Relaxed structures from a DFT study of the gas-phase insertion TiF4 + SiCl2 → Ti(SiCl2F)F3

They can include metastable forms and fragments. Learned potentials proposed many of the starting structures.

A free molecule (2 Cl, 4 F, 1 Si and 1 Ti atoms, singlet), relaxed in ωB97X-D3(BJ):
8
pbc="F F F"
Ti 0.156 -0.45 1.289
F 1.465 0.512 1.924
F -1.391 -0.174 2.045
F 0.543 -2.118 0.955
F -0.574 2.017 -1.064
Si -0.159 0.479 -1.053
Cl 1.582 0.299 -2.089
Cl -1.623 -0.565 -2.006

The reactants' complex (2 Cl, 4 F, 1 Si and 1 Ti atoms, singlet), relaxed in ωB97X-D3(BJ):
8
pbc="F F F"
Ti 0.575 -0.347 0.779
F -0.945 -0.605 1.572
F -0.373 1.357 -0.126
F 1.407 -1.813 1.201
F 1.591 0.828 1.551
Cl -2.414 0.099 -1.658
Si -0.673 1.227 -1.824
Cl 0.831 -0.746 -1.495
